Relaxed point defects in SnPd3 (Pm-3m)

Each is one defect in a periodic cell, named by the atoms that it adds and removes. Nearby atoms may have rearranged, and its site needn't be the most stable one. Unless it was free, the lattice is the bulk crystal's, which may come from another functional.

One interstitial H atom (HPd24Sn8), relaxed in r2SCAN with the lattice free:
33
Lattice="8.0146 0 0 0 8.0146 0 8.0146 8.0146 8.0146" pbc="T T T"
H 1.98 1.978 1.976
Pd 3.998 1.978 1.976
Pd 7.977 1.978 1.976
Pd 1.98 3.996 1.976
Pd 5.987 3.983 1.976
Pd 3.985 5.985 1.976
Pd 7.99 5.985 1.976
Pd 1.98 7.975 1.976
Pd 5.987 7.988 1.976
Sn 3.997 3.995 3.993
Sn 7.978 3.995 3.993
Pd 5.987 5.985 3.979
Pd 9.995 5.985 3.981
Sn 3.997 7.976 3.993
Sn 7.978 7.976 3.993
Pd 5.987 9.993 3.981
Pd 9.995 9.993 3.994
Pd 7.992 5.985 5.984
Pd 11.997 5.985 5.984
Pd 5.987 7.99 5.984
Pd 9.995 7.988 5.984
Pd 7.99 9.993 5.984
Pd 11.999 9.993 5.984
Pd 5.987 11.995 5.984
Pd 9.995 11.998 5.984
Sn 7.978 7.976 7.974
Sn 12.011 7.976 7.974
Pd 9.995 9.993 7.973
Pd 14.002 9.993 7.986
Sn 7.978 12.009 7.974
Sn 12.011 12.009 7.974
Pd 9.995 14 7.986
Pd 14.002 14 7.988
